Relaxed structures from a DFT study of these cases, among others:
- tetrakis(dimethylamido)hafnium adsorbed on a full inhibitor layer of 1,2,4-triazole (bound by triazole → C2H3N3*; 3.8 per nm²) on bare Ru(0001)
- the reaction Hf(NMe2)4 → C8H23HfN4* + H* (by C-H scission; Hf(NMe2)4 = tetrakis(dimethylamido)hafnium) at a full inhibitor layer of 1,2,4-triazole (bound by triazole → C2H3N3*; 3.8 per nm²) on bare Ru(0001)
- the reaction [C2H2N3]H* + Hf(NMe2)4 → [C2H2N3]Hf(NMe2)3* + HNMe2 (Hf(NMe2)4 = tetrakis(dimethylamido)hafnium) at a full inhibitor layer of 1,2,4-triazole (bound by triazole → C2H3N3*; 3.8 per nm²) on bare Ru(0001)
- the reaction Hf(NMe2)4 → Hf(NMe2)3* + NMe2* (Hf(NMe2)4 = tetrakis(dimethylamido)hafnium) at a full inhibitor layer of 1,2,4-triazole (bound by triazole → C2H3N3*; 3.8 per nm²) on bare Ru(0001)
- tetrakis(dimethylamido)hafnium adsorbed on a full inhibitor layer of 1,2,4-triazole (bound by triazole → C2H3N3*; 3.8 per nm²), less one molecule per cell, on bare Ru(0001)
- the reaction [C2H2N3]H* + Hf(NMe2)4 → [C2H2N3]Hf(NMe2)3* + HNMe2 (Hf(NMe2)4 = tetrakis(dimethylamido)hafnium) at a full inhibitor layer of 1,2,4-triazole (bound by triazole → C2H3N3*; 3.8 per nm²), less one molecule per cell, on bare Ru(0001)
- the reaction Hf(NMe2)4 → Hf(NMe2)3* + NMe2* (Hf(NMe2)4 = tetrakis(dimethylamido)hafnium) at a full inhibitor layer of 1,2,4-triazole (bound by triazole → C2H3N3*; 3.8 per nm²), less one molecule per cell, on bare Ru(0001)
- the reaction Hf(NMe2)4 → Hf(NMe2)4* (between the inhibitors; Hf(NMe2)4 = tetrakis(dimethylamido)hafnium) at a full inhibitor layer of 1,2,4-triazole (bound by triazole → C2H3N3*; 3.8 per nm²), less one molecule per cell, on bare Ru(0001)

They can include metastable forms and reference structures, such as a clean host or a free molecule. Learned potentials proposed many of the starting structures, and made any amorphous part.

A slab (C20H42HfN22Ru100), relaxed in r2SCAN+rVV10 with the first 50 atoms held:
185
Lattice="13.485 0 0 -6.7425 11.6784 0 0 0 30" pbc="T T F"
Ru 0 1.557 6
Ru 2.697 1.557 6
Ru 5.394 1.557 6
Ru 8.091 1.557 6
Ru 10.788 1.557 6
Ru -1.349 3.893 6
Ru 1.348 3.893 6
Ru 4.045 3.893 6
Ru 6.742 3.893 6
Ru 9.439 3.893 6
Ru -2.697 6.229 6
Ru 0 6.229 6
Ru 2.697 6.229 6
Ru 5.394 6.229 6
Ru 8.091 6.229 6
Ru -4.046 8.564 6
Ru -1.349 8.564 6
Ru 1.348 8.564 6
Ru 4.045 8.564 6
Ru 6.742 8.564 6
Ru -5.394 10.9 6
Ru -2.697 10.9 6
Ru 0 10.9 6
Ru 2.697 10.9 6
Ru 5.394 10.9 6
Ru 1.348 0.779 8.126
Ru 4.045 0.779 8.126
Ru 6.742 0.779 8.126
Ru 9.439 0.779 8.126
Ru 12.136 0.779 8.126
Ru 0 3.114 8.126
Ru 2.697 3.114 8.126
Ru 5.394 3.114 8.126
Ru 8.091 3.114 8.126
Ru 10.788 3.114 8.126
Ru -1.349 5.45 8.126
Ru 1.348 5.45 8.126
Ru 4.045 5.45 8.126
Ru 6.742 5.45 8.126
Ru 9.439 5.45 8.126
Ru -2.697 7.786 8.126
Ru 0 7.786 8.126
Ru 2.697 7.786 8.126
Ru 5.394 7.786 8.126
Ru 8.091 7.786 8.126
Ru -4.046 10.121 8.126
Ru -1.349 10.121 8.126
Ru 1.348 10.121 8.126
Ru 4.045 10.121 8.126
Ru 6.742 10.121 8.126
Ru 0.001 1.546 10.215
Ru 2.697 1.551 10.246
Ru 5.362 1.572 10.241
Ru 8.104 1.573 10.233
Ru 10.774 1.566 10.233
Ru -1.364 3.872 10.238
Ru 1.348 3.897 10.22
Ru 4.045 3.9 10.236
Ru 9.443 3.874 10.244
Ru 0.009 6.238 10.223
Ru 5.401 6.237 10.234
Ru 2.703 6.258 10.23
Ru 4.052 8.549 10.246
Ru -0.014 10.876 10.232
Ru 2.682 10.899 10.249
Ru 5.388 10.89 10.238
Ru 6.747 3.889 10.265
Ru -2.68 6.236 10.259
Ru 8.089 6.238 10.254
Ru -4.049 8.555 10.278
Ru -1.379 8.587 10.256
Ru 1.367 8.579 10.259
Ru 6.736 8.561 10.276
Ru -5.38 10.876 10.258
Ru -2.695 10.896 10.288
Ru 6.706 0.798 12.202
Ru 2.668 3.109 12.25
Ru 1.345 0.726 12.251
Ru 9.458 0.757 12.323
Ru 12.134 0.817 12.257
Ru 0.004 3.111 12.276
Ru 5.388 3.175 12.313
Ru -1.293 5.403 12.261
Ru 1.331 5.402 12.262
Ru 9.453 5.424 12.269
Ru 4.036 5.451 12.294
Ru 6.785 5.495 12.299
Ru 8.074 7.725 12.35
Ru -0.031 7.795 12.253
Ru 4.001 10.118 12.274
Ru 1.269 10.174 12.333
Ru 6.769 10.171 12.309
Ru 3.98 0.826 12.363
Ru 8.055 3.1 12.37
Ru 10.762 3.138 12.365
Ru -2.679 7.777 12.351
Ru 2.619 7.758 12.384
Ru 5.331 7.848 12.372
Ru -4.037 10.061 12.365
Ru -1.284 10.141 12.37
H 7.288 1.003 13.876
N 0.401 4.506 13.859
N 7.476 6.549 14.15
N 0.108 10.534 14.148
N -6.147 11.221 14.216
N 12.351 1.042 14.284
N 2.161 2.967 14.255
N 4.095 5.339 14.328
N 9.367 5.257 14.331
N 2.246 7.261 14.289
N -0.099 7.355 14.268
N 5.242 8.171 14.346
N 3.934 10.121 14.329
N 9.595 0.472 14.374
N 3.518 1.111 14.433
N 7.838 2.94 14.368
N 10.805 3.401 14.353
N 5.594 3.611 14.351
C 6.672 0.253 14.491
N -2.401 7.6 14.532
N -4.179 9.941 14.475
H 5.648 0.587 14.628
C 0.935 3.529 14.559
H 6.681 6.978 14.648
H 11.796 1.764 14.765
H 3.559 6.075 14.808
H -3.132 6.932 14.803
C 1.134 7.023 14.848
C 13.244 0.372 14.911
H 9.276 1.26 14.94
C 8.316 5.824 14.893
C -1.203 7.053 14.889
C 2.687 1.967 14.971
C 6.766 3.215 14.984
C 10.127 4.271 14.98
C 4.857 4.537 14.988
C 4.622 9.098 14.962
C -5.154 10.628 14.951
C 3.406 11.146 15
H 3.754 0.374 15.093
H 1.215 9.078 15.207
H 7.226 0.524 15.399
C 0.45 9.821 15.379
H 0.426 3.158 15.458
H -1.152 6.361 15.725
H 7.26 8.591 15.71
H 1.066 6.612 15.867
H -0.408 9.323 15.853
H -0.087 0.479 15.991
H 2.375 1.844 16.013
H 8.117 5.673 15.958
H -5.25 10.803 16.034
H 6.716 3.191 16.087
H 10.071 4.288 16.078
H 4.975 4.639 16.073
H 4.611 9.14 16.063
H 0.858 10.522 16.114
H 3.471 11.143 16.093
Hf -3.11 9.089 16.281
C 7.342 8.406 16.775
H -0.864 11.408 16.847
H 6.831 7.453 16.987
H 4.82 1.119 17.094
H -2.838 6.173 17.239
N -4.768 8.379 17.227
H 6.768 9.188 17.303
N -2.863 10.9 17.261
C 5.029 0.086 17.42
N -1.843 8 17.559
H -1.122 5.994 17.666
C -2.03 6.596 17.843
H 2.572 0.73 17.983
H -4.804 10.755 18.105
H 0.193 8.025 18.153
H -0.638 9.586 18.239
C -3.898 11.357 18.177
C -0.77 8.514 18.381
H 5.338 0.143 18.476
C 8.73 8.045 18.645
H 8.38 7.016 18.815
H -2.299 6.436 18.899
H -3.759 8.153 19.067
H 8.049 8.707 19.2
H -3.552 11.313 19.221
H -0.967 8.34 19.452

A slab (C20H42HfN22Ru100), relaxed in r2SCAN+rVV10 with the first 50 atoms held:
185
Lattice="13.485 0 0 -6.7425 11.6784 0 0 0 30" pbc="T T F"
Ru 0 1.557 6
Ru 2.697 1.557 6
Ru 5.394 1.557 6
Ru 8.091 1.557 6
Ru 10.788 1.557 6
Ru -1.349 3.893 6
Ru 1.348 3.893 6
Ru 4.045 3.893 6
Ru 6.742 3.893 6
Ru 9.439 3.893 6
Ru -2.697 6.229 6
Ru 0 6.229 6
Ru 2.697 6.229 6
Ru 5.394 6.229 6
Ru 8.091 6.229 6
Ru -4.046 8.564 6
Ru -1.349 8.564 6
Ru 1.348 8.564 6
Ru 4.045 8.564 6
Ru 6.742 8.564 6
Ru -5.394 10.9 6
Ru -2.697 10.9 6
Ru 0 10.9 6
Ru 2.697 10.9 6
Ru 5.394 10.9 6
Ru 1.348 0.779 8.126
Ru 4.045 0.779 8.126
Ru 6.742 0.779 8.126
Ru 9.439 0.779 8.126
Ru 12.136 0.779 8.126
Ru 0 3.114 8.126
Ru 2.697 3.114 8.126
Ru 5.394 3.114 8.126
Ru 8.091 3.114 8.126
Ru 10.788 3.114 8.126
Ru -1.349 5.45 8.126
Ru 1.348 5.45 8.126
Ru 4.045 5.45 8.126
Ru 6.742 5.45 8.126
Ru 9.439 5.45 8.126
Ru -2.697 7.786 8.126
Ru 0 7.786 8.126
Ru 2.697 7.786 8.126
Ru 5.394 7.786 8.126
Ru 8.091 7.786 8.126
Ru -4.046 10.121 8.126
Ru -1.349 10.121 8.126
Ru 1.348 10.121 8.126
Ru 4.045 10.121 8.126
Ru 6.742 10.121 8.126
Ru -0.007 1.552 10.226
Ru -1.374 3.863 10.247
Ru 1.343 3.902 10.218
Ru 4.044 3.9 10.234
Ru 6.742 3.891 10.244
Ru 0.005 6.246 10.224
Ru 5.402 6.238 10.222
Ru 8.091 6.239 10.24
Ru 2.715 6.259 10.238
Ru 4.06 8.543 10.239
Ru -4.047 8.558 10.243
Ru -1.356 8.581 10.236
Ru -2.69 10.904 10.249
Ru 5.389 10.905 10.228
Ru 5.401 1.537 10.285
Ru 8.076 1.549 10.289
Ru 2.698 1.552 10.25
Ru 10.752 1.551 10.256
Ru 9.439 3.873 10.256
Ru -2.687 6.226 10.251
Ru 1.374 8.574 10.264
Ru 6.732 8.564 10.262
Ru -5.38 10.882 10.252
Ru -0.005 10.914 10.272
Ru 2.674 10.929 10.273
Ru 2.656 3.13 12.243
Ru 1.324 0.728 12.264
Ru 12.102 0.823 12.281
Ru 0.011 3.12 12.285
Ru 5.389 3.141 12.275
Ru 8.083 3.137 12.283
Ru -1.286 5.411 12.275
Ru 1.324 5.431 12.253
Ru 6.767 5.443 12.255
Ru 9.443 5.444 12.251
Ru 4.075 5.451 12.308
Ru 8.097 7.73 12.317
Ru -2.637 7.795 12.301
Ru -0.004 7.815 12.257
Ru -4.052 10.077 12.339
Ru -1.34 10.148 12.284
Ru 1.318 10.14 12.308
Ru 4.031 10.114 12.257
Ru 6.757 10.181 12.292
Ru 3.965 0.812 12.376
Ru 10.726 3.139 12.382
Ru 2.642 7.767 12.394
Ru 5.38 7.83 12.377
Ru 9.379 0.72 12.484
Ru 6.691 0.819 12.491
N 0.371 4.61 13.834
N 2.097 3.025 14.239
N -6.214 11.229 14.201
N 12.259 1.013 14.318
N 5.433 3.3 14.327
N 10.872 3.536 14.336
N 4.298 5.306 14.343
N 9.511 5.449 14.292
N 8.023 7.192 14.318
N 2.32 7.509 14.338
N -0.014 7.675 14.292
N -2.295 7.851 14.32
N 5.456 8.192 14.315
N -4.249 9.952 14.326
N 4.059 10.066 14.273
N 3.417 1.144 14.378
N 9.223 0.134 14.541
C 0.85 3.575 14.506
N 6.588 1.239 14.587
H 11.736 1.73 14.825
H 7.289 7.674 14.848
C 13.181 0.341 14.918
C 2.6 1.995 14.936
C 10.383 4.569 14.906
H 3.91 6.08 14.885
C 1.195 7.487 14.934
H -3.098 8.154 14.868
C 4.83 9.129 14.916
C -5.216 10.527 14.897
H -1.71 10.688 14.907
H 3.722 0.418 15.014
C 4.88 4.342 14.982
C 8.755 6.321 14.96
C -1.163 7.727 14.959
C 3.364 10.966 14.989
C 6.003 2.291 15.052
H 0.298 3.178 15.366
H 9.318 2.306 15.563
H 7.976 4 15.835
H 10.636 4.815 15.947
H -0.146 0.422 15.999
H 2.3 1.862 15.981
H 1.124 7.305 16.016
H -1.133 7.707 16.05
H 4.88 9.228 16.009
H -5.331 10.518 15.995
C -1.836 10.503 15.981
H 5.943 2.451 16.138
H 4.94 4.351 16.075
H 8.731 6.285 16.052
H -2.308 9.526 16.093
H 3.558 10.936 16.066
H 2.119 9.215 16.386
H -2.606 11.195 16.384
Hf 7.622 0.376 16.482
N 9.044 2.334 16.548
N -0.6 10.593 16.698
C 8.36 3.624 16.782
H 11.037 2.958 16.965
H 10.718 1.214 17.147
H 9.041 4.366 17.202
C 10.307 2.212 17.298
H 4.758 0.923 17.42
C 2.347 9.467 17.42
H 7.524 3.489 17.46
H 3.393 9.174 17.61
N 2.126 10.871 17.687
H -0.938 8.866 17.888
C -0.796 9.956 17.989
N 6.701 1.419 18.086
H 1.724 8.828 18.068
C 5.263 1.416 18.25
H 4.867 2.449 18.306
H 10.129 2.348 18.363
H -1.702 10.336 18.487
H 0.046 10.134 18.654
C 2.568 11.153 19.033
H 8.318 2.284 19.144
H 4.945 0.917 19.178
C 7.251 2.095 19.239
H 3.639 10.919 19.163
H 9.167 0.517 19.303
H 6.768 3.073 19.415
H 2.027 10.545 19.779
H 7.102 1.508 20.16

A slab (C18H35HfN21Ru100), relaxed in r2SCAN+rVV10 with the first 50 atoms held:
175
Lattice="13.485 0 0 -6.7425 11.6784 0 0 0 30" pbc="T T F"
Ru 0 1.557 6
Ru 2.697 1.557 6
Ru 5.394 1.557 6
Ru 8.091 1.557 6
Ru 10.788 1.557 6
Ru -1.349 3.893 6
Ru 1.348 3.893 6
Ru 4.045 3.893 6
Ru 6.742 3.893 6
Ru 9.439 3.893 6
Ru -2.697 6.229 6
Ru 0 6.229 6
Ru 2.697 6.229 6
Ru 5.394 6.229 6
Ru 8.091 6.229 6
Ru -4.046 8.564 6
Ru -1.349 8.564 6
Ru 1.348 8.564 6
Ru 4.045 8.564 6
Ru 6.742 8.564 6
Ru -5.394 10.9 6
Ru -2.697 10.9 6
Ru 0 10.9 6
Ru 2.697 10.9 6
Ru 5.394 10.9 6
Ru 1.348 0.779 8.126
Ru 4.045 0.779 8.126
Ru 6.742 0.779 8.126
Ru 9.439 0.779 8.126
Ru 12.136 0.779 8.126
Ru 0 3.114 8.126
Ru 2.697 3.114 8.126
Ru 5.394 3.114 8.126
Ru 8.091 3.114 8.126
Ru 10.788 3.114 8.126
Ru -1.349 5.45 8.126
Ru 1.348 5.45 8.126
Ru 4.045 5.45 8.126
Ru 6.742 5.45 8.126
Ru 9.439 5.45 8.126
Ru -2.697 7.786 8.126
Ru 0 7.786 8.126
Ru 2.697 7.786 8.126
Ru 5.394 7.786 8.126
Ru 8.091 7.786 8.126
Ru -4.046 10.121 8.126
Ru -1.349 10.121 8.126
Ru 1.348 10.121 8.126
Ru 4.045 10.121 8.126
Ru 6.742 10.121 8.126
Ru -0.013 1.548 10.227
Ru 2.703 1.557 10.247
Ru -1.377 3.87 10.247
Ru 1.342 3.904 10.216
Ru 4.042 3.902 10.233
Ru 6.746 3.894 10.246
Ru 0.002 6.243 10.229
Ru 5.406 6.236 10.224
Ru 8.095 6.238 10.248
Ru 2.712 6.256 10.236
Ru 4.058 8.538 10.238
Ru -1.361 8.576 10.244
Ru 5.393 10.902 10.23
Ru 5.4 1.541 10.276
Ru 8.08 1.549 10.284
Ru 10.761 1.554 10.255
Ru 9.447 3.875 10.265
Ru -2.689 6.228 10.262
Ru -4.046 8.56 10.255
Ru 1.369 8.57 10.263
Ru 6.738 8.565 10.262
Ru -5.378 10.88 10.256
Ru -2.691 10.9 10.251
Ru -0.008 10.912 10.264
Ru 2.679 10.924 10.262
Ru 1.341 0.763 12.244
Ru 2.652 3.134 12.244
Ru 4.037 10.099 12.246
Ru 12.102 0.807 12.29
Ru 0 3.111 12.279
Ru 5.372 3.147 12.269
Ru 8.081 3.133 12.283
Ru -1.288 5.415 12.295
Ru 1.321 5.433 12.258
Ru 6.766 5.442 12.262
Ru 9.451 5.437 12.273
Ru 4.062 5.452 12.306
Ru 8.099 7.724 12.329
Ru -2.639 7.804 12.325
Ru -0.009 7.819 12.269
Ru -1.34 10.15 12.282
Ru 1.318 10.141 12.295
Ru 6.76 10.189 12.304
Ru 9.398 0.717 12.443
Ru 3.969 0.805 12.359
Ru 6.689 0.835 12.447
Ru 10.732 3.125 12.396
Ru 2.631 7.762 12.386
Ru 5.384 7.821 12.371
Ru -4.064 10.082 12.361
N 0.334 4.613 13.818
N 2.027 2.983 14.227
N 12.214 0.895 14.331
N 3.312 1.065 14.347
N 5.299 3.268 14.322
N 4.199 5.285 14.342
N 9.466 5.378 14.324
N 8.012 7.158 14.321
N 2.313 7.566 14.342
N -0.016 7.768 14.318
N 5.388 8.096 14.318
N 4.003 9.976 14.252
N 7.111 10.97 14.278
N 10.726 3.398 14.363
N -2.297 7.984 14.352
N -4.261 9.96 14.364
N 9.221 0.096 14.5
N 6.577 1.295 14.484
C 0.764 3.533 14.463
H 11.663 1.587 14.844
H 3.51 0.267 14.94
C 2.457 1.898 14.888
H 3.799 6.054 14.881
H 7.288 7.644 14.857
H -3.087 8.352 14.888
C 4.709 8.995 14.912
C 13.064 0.149 14.957
C 5.87 2.242 15.006
C 4.724 4.292 14.985
C 10.197 4.388 14.969
C 8.707 6.26 14.972
C 1.203 7.624 14.96
C -1.16 7.882 14.987
C -5.293 10.403 14.952
C 3.213 10.79 14.957
H 0.174 3.116 15.284
H -1.44 10.779 15.276
H 7.684 3.877 15.738
H 2.063 1.699 15.89
H 13.194 0.228 16.041
H 4.663 9.043 16.01
H 3.186 10.566 16.024
H 5.713 2.266 16.098
H 4.726 4.266 16.077
H 10.292 4.499 16.057
H 8.643 6.213 16.06
H 1.155 7.554 16.057
H -1.125 7.923 16.078
H -5.376 10.398 16.052
Hf 7.893 0.724 16.241
C -1.598 10.836 16.357
H -2.516 11.421 16.552
H -1.824 9.823 16.724
C 7.707 3.819 16.827
N -0.472 11.414 17.039
H 6.733 4.174 17.21
H 8.452 4.544 17.185
N 8.03 2.498 17.302
H 10.507 1.339 17.492
H 4.475 11.387 17.521
N 2.356 11.465 17.677
C 10.41 0.342 17.936
H 3.017 9.463 17.923
H 1.267 9.723 18.063
C 2.24 10.163 18.286
C -0.75 11.455 18.462
H 5.12 0.414 18.68
C 8.19 2.572 18.745
H -0.985 10.453 18.854
H 6.843 0.162 19.022
H 10.611 0.433 19.015
H 8.984 3.287 19.015
H 8.448 1.602 19.161
H 7.268 2.926 19.233
H 2.36 10.211 19.381

A slab (C18H39HfN19Ru100), relaxed in r2SCAN+rVV10 with the first 50 atoms held:
177
Lattice="13.485 0 0 -6.7425 11.6784 0 0 0 27.5" pbc="T T F"
Ru 0 1.557 6
Ru 2.697 1.557 6
Ru 5.394 1.557 6
Ru 8.091 1.557 6
Ru 10.788 1.557 6
Ru -1.349 3.893 6
Ru 1.348 3.893 6
Ru 4.045 3.893 6
Ru 6.742 3.893 6
Ru 9.439 3.893 6
Ru -2.697 6.229 6
Ru 0 6.229 6
Ru 2.697 6.229 6
Ru 5.394 6.229 6
Ru 8.091 6.229 6
Ru -4.046 8.564 6
Ru -1.349 8.564 6
Ru 1.348 8.564 6
Ru 4.045 8.564 6
Ru 6.742 8.564 6
Ru -5.394 10.9 6
Ru -2.697 10.9 6
Ru 0 10.9 6
Ru 2.697 10.9 6
Ru 5.394 10.9 6
Ru 1.348 0.779 8.126
Ru 4.045 0.779 8.126
Ru 6.742 0.779 8.126
Ru 9.439 0.779 8.126
Ru 12.136 0.779 8.126
Ru 0 3.114 8.126
Ru 2.697 3.114 8.126
Ru 5.394 3.114 8.126
Ru 8.091 3.114 8.126
Ru 10.788 3.114 8.126
Ru -1.349 5.45 8.126
Ru 1.348 5.45 8.126
Ru 4.045 5.45 8.126
Ru 6.742 5.45 8.126
Ru 9.439 5.45 8.126
Ru -2.697 7.786 8.126
Ru 0 7.786 8.126
Ru 2.697 7.786 8.126
Ru 5.394 7.786 8.126
Ru 8.091 7.786 8.126
Ru -4.046 10.121 8.126
Ru -1.349 10.121 8.126
Ru 1.348 10.121 8.126
Ru 4.045 10.121 8.126
Ru 6.742 10.121 8.126
Ru 0 1.558 10.242
Ru 10.775 1.568 10.239
Ru 4.024 3.903 10.242
Ru 6.732 3.896 10.246
Ru -2.689 6.232 10.234
Ru 0.002 6.225 10.242
Ru 5.388 6.236 10.241
Ru 8.093 6.242 10.247
Ru 4.049 8.535 10.24
Ru -4.048 8.561 10.248
Ru -1.36 8.567 10.243
Ru -2.701 10.901 10.239
Ru -0.003 10.9 10.247
Ru 2.682 10.908 10.243
Ru 5.403 10.903 10.227
Ru 2.69 1.563 10.254
Ru 5.393 1.552 10.253
Ru 8.074 1.553 10.258
Ru -1.36 3.874 10.25
Ru 1.34 3.888 10.26
Ru 9.452 3.888 10.258
Ru 2.698 6.248 10.258
Ru 1.365 8.565 10.27
Ru 6.739 8.569 10.27
Ru -5.385 10.896 10.259
Ru 9.409 0.732 12.32
Ru 1.347 0.764 12.335
Ru 4.015 0.771 12.282
Ru 12.103 0.821 12.283
Ru 0.018 3.121 12.289
Ru 2.647 3.103 12.28
Ru 5.349 3.128 12.273
Ru 8.08 3.136 12.269
Ru -1.312 5.422 12.268
Ru 1.334 5.418 12.276
Ru 4.047 5.43 12.342
Ru 9.457 5.444 12.272
Ru 6.759 5.455 12.261
Ru 8.096 7.73 12.339
Ru -2.651 7.801 12.329
Ru -0.013 7.784 12.271
Ru -4.048 10.116 12.345
Ru 4.041 10.102 12.252
Ru -1.349 10.15 12.27
Ru 1.352 10.18 12.326
Ru 6.766 10.188 12.312
Ru 6.66 0.844 12.387
Ru 10.751 3.136 12.377
Ru 2.632 7.765 12.415
Ru 5.369 7.839 12.384
N 2.112 11.365 14.136
N -6.147 11.372 14.202
N 12.199 0.991 14.325
N 5.378 3.213 14.326
N 9.323 5.279 14.322
N 7.872 7.062 14.302
N -0.049 7.778 14.32
N -2.323 8.085 14.345
N 3.944 10.003 14.298
N -4.177 10.106 14.349
N 6.65 1.244 14.35
N 10.588 3.304 14.363
N 4.242 5.213 14.382
N 2.281 7.535 14.362
N 5.414 8.2 14.36
H 8.093 0.165 14.647
H 11.593 1.652 14.827
H 7.088 7.521 14.793
H -3.094 8.548 14.84
C 13.171 0.4 14.927
H 0.554 5.057 14.926
C 8.482 6.1 14.948
C 2.958 10.644 14.876
C -5.149 10.683 14.912
C 6.105 2.223 14.961
C 4.855 4.242 15.003
C 9.949 4.226 14.97
H 3.869 5.967 14.96
C 1.163 7.622 14.967
C -1.185 8.02 14.98
C 4.749 9.093 14.969
H 0.381 3.316 15.178
H 1.974 4.082 15.306
C 0.909 4.214 15.548
H -0.175 0.474 16.01
H 2.325 1.813 15.966
H 8.275 5.938 16.011
H 2.799 10.552 15.954
H -5.281 10.669 16.003
H 3.954 1.156 16.134
H 6.195 2.331 16.052
H 4.934 4.238 16.09
H 9.858 4.231 16.067
H 1.099 7.548 16.062
H -1.141 8.2 16.058
H 4.768 9.191 16.064
C 3.065 1.477 16.697
H -1.107 5.508 16.736
H -1.3 3.775 16.992
N 0.702 4.44 16.962
H 5.457 6.482 16.995
H 3.2 7.729 16.98
H 2.668 0.581 17.198
C -0.69 4.644 17.281
N 3.366 2.52 17.656
C 5.096 6.014 17.927
C 3.023 7.201 17.929
H 5.571 5.033 18.018
N 3.655 5.894 17.951
Hf 2.407 4.274 18.06
H 1.939 7.106 18.058
H 5.319 1.856 18.16
H -0.815 4.818 18.351
C 4.35 2.087 18.629
H 3.393 7.835 18.749
H 5.457 6.634 18.762
H 4.027 1.181 19.165
H 4.527 2.866 19.381
H 0.903 2.389 19.586
N 1.804 4.246 19.997
C 1.057 3.079 20.423
H 2.612 6.029 20.731
H 0.063 3.35 20.811
C 2.04 5.169 21.081
H 1.579 2.523 21.217
H 1.097 5.539 21.512
H 2.604 4.699 21.902

A slab (C18H39HfN19Ru100), relaxed in r2SCAN+rVV10 with the first 50 atoms held:
177
Lattice="13.485 0 0 -6.7425 11.6784 0 0 0 27.5" pbc="T T F"
Ru 0 1.557 6
Ru 2.697 1.557 6
Ru 5.394 1.557 6
Ru 8.091 1.557 6
Ru 10.788 1.557 6
Ru -1.349 3.893 6
Ru 1.348 3.893 6
Ru 4.045 3.893 6
Ru 6.742 3.893 6
Ru 9.439 3.893 6
Ru -2.697 6.229 6
Ru 0 6.229 6
Ru 2.697 6.229 6
Ru 5.394 6.229 6
Ru 8.091 6.229 6
Ru -4.046 8.564 6
Ru -1.349 8.564 6
Ru 1.348 8.564 6
Ru 4.045 8.564 6
Ru 6.742 8.564 6
Ru -5.394 10.9 6
Ru -2.697 10.9 6
Ru 0 10.9 6
Ru 2.697 10.9 6
Ru 5.394 10.9 6
Ru 1.348 0.779 8.126
Ru 4.045 0.779 8.126
Ru 6.742 0.779 8.126
Ru 9.439 0.779 8.126
Ru 12.136 0.779 8.126
Ru 0 3.114 8.126
Ru 2.697 3.114 8.126
Ru 5.394 3.114 8.126
Ru 8.091 3.114 8.126
Ru 10.788 3.114 8.126
Ru -1.349 5.45 8.126
Ru 1.348 5.45 8.126
Ru 4.045 5.45 8.126
Ru 6.742 5.45 8.126
Ru 9.439 5.45 8.126
Ru -2.697 7.786 8.126
Ru 0 7.786 8.126
Ru 2.697 7.786 8.126
Ru 5.394 7.786 8.126
Ru 8.091 7.786 8.126
Ru -4.046 10.121 8.126
Ru -1.349 10.121 8.126
Ru 1.348 10.121 8.126
Ru 4.045 10.121 8.126
Ru 6.742 10.121 8.126
Ru 0.003 1.559 10.242
Ru 10.767 1.557 10.237
Ru -1.335 3.894 10.214
Ru 4.023 3.9 10.241
Ru 6.718 3.9 10.24
Ru 9.452 3.898 10.221
Ru -2.687 6.232 10.237
Ru 0.003 6.229 10.237
Ru 5.384 6.241 10.249
Ru 4.047 8.544 10.243
Ru -4.05 8.56 10.25
Ru -1.364 8.563 10.243
Ru -2.705 10.899 10.236
Ru 5.394 10.903 10.235
Ru 8.083 1.54 10.264
Ru 2.685 1.558 10.258
Ru 5.397 1.554 10.253
Ru 1.342 3.884 10.258
Ru 2.697 6.247 10.258
Ru 8.102 6.236 10.252
Ru 1.366 8.566 10.268
Ru 6.741 8.563 10.276
Ru -5.388 10.896 10.259
Ru 0 10.899 10.251
Ru 2.679 10.924 10.262
Ru 1.323 0.757 12.344
Ru 4.007 0.772 12.277
Ru 12.115 0.802 12.292
Ru -0.02 3.123 12.282
Ru 2.644 3.098 12.279
Ru 5.342 3.115 12.271
Ru 8.08 3.144 12.27
Ru 10.78 3.104 12.283
Ru -1.332 5.401 12.264
Ru 1.324 5.412 12.275
Ru 4.036 5.415 12.344
Ru 9.466 5.412 12.29
Ru 6.756 5.467 12.273
Ru 8.095 7.715 12.349
Ru -2.66 7.789 12.332
Ru -0.019 7.784 12.266
Ru -4.057 10.109 12.342
Ru -1.362 10.132 12.266
Ru 4.023 10.114 12.28
Ru 1.339 10.179 12.315
Ru 6.759 10.168 12.307
Ru 6.624 0.812 12.382
Ru 2.628 7.754 12.413
Ru 5.351 7.848 12.376
Ru 9.39 0.773 12.528
N 9.591 2.598 13.792
N 7.661 6.791 14.214
N 1.958 11.183 14.17
N -6.124 11.394 14.222
N 5.244 3.082 14.321
N 8.945 4.849 14.256
N -0.062 7.758 14.316
N -2.334 8.063 14.349
N 3.886 9.96 14.327
N -4.18 10.087 14.344
N 12.172 0.926 14.356
N 6.364 1.013 14.36
C 8.772 3.466 14.406
N 4.171 5.12 14.386
N 2.265 7.477 14.354
N 5.39 8.185 14.362
H 6.864 7.279 14.677
H 1.174 11.611 14.686
C 7.99 5.644 14.771
H -3.107 8.513 14.85
H 11.48 1.396 14.927
H 0.482 5.039 14.918
C 2.853 10.515 14.909
C -5.137 10.677 14.917
C 13.143 0.324 14.958
C 5.803 1.988 14.965
C 4.687 4.091 15.004
H 3.759 5.849 14.97
C 1.145 7.571 14.959
C -1.197 7.99 14.982
C 4.719 9.061 14.986
H 8.078 3.117 15.175
H 0.304 3.305 15.212
H 1.886 4.08 15.383
C 0.811 4.216 15.578
H 7.442 5.308 15.659
H 13.219 0.298 16.049
H 2.69 10.393 15.983
H -5.266 10.649 16.009
H 2.077 1.817 16.131
H 5.753 2.021 16.064
H 4.644 4.015 16.093
H 1.079 7.478 16.051
H -1.151 8.152 16.063
H 4.744 9.149 16.082
H 3.648 1.055 16.378
H -1.248 5.546 16.631
H 5.262 6.462 16.812
C 2.777 1.478 16.899
H -1.464 3.824 16.94
N 0.544 4.48 16.976
H 3.074 7.783 16.998
C -0.861 4.702 17.223
H 2.305 0.648 17.449
N 3.14 2.559 17.792
C 4.968 6.021 17.78
H 5.439 5.037 17.861
N 3.531 5.921 17.917
C 2.928 7.243 17.945
Hf 2.224 4.355 18.115
H 1.848 7.174 18.127
H 5.067 1.83 18.305
H -1.036 4.911 18.28
H 5.398 6.658 18.567
C 4.118 2.134 18.775
H 3.351 7.855 18.757
H 3.762 1.277 19.366
H 4.346 2.944 19.478
H 0.591 2.627 19.627
N 1.603 4.427 20.043
C 0.779 3.31 20.465
H -0.201 3.643 20.839
H 2.509 6.162 20.778
C 1.891 5.334 21.128
H 1.258 2.725 21.265
H 0.97 5.755 21.561
H 2.429 4.833 21.947
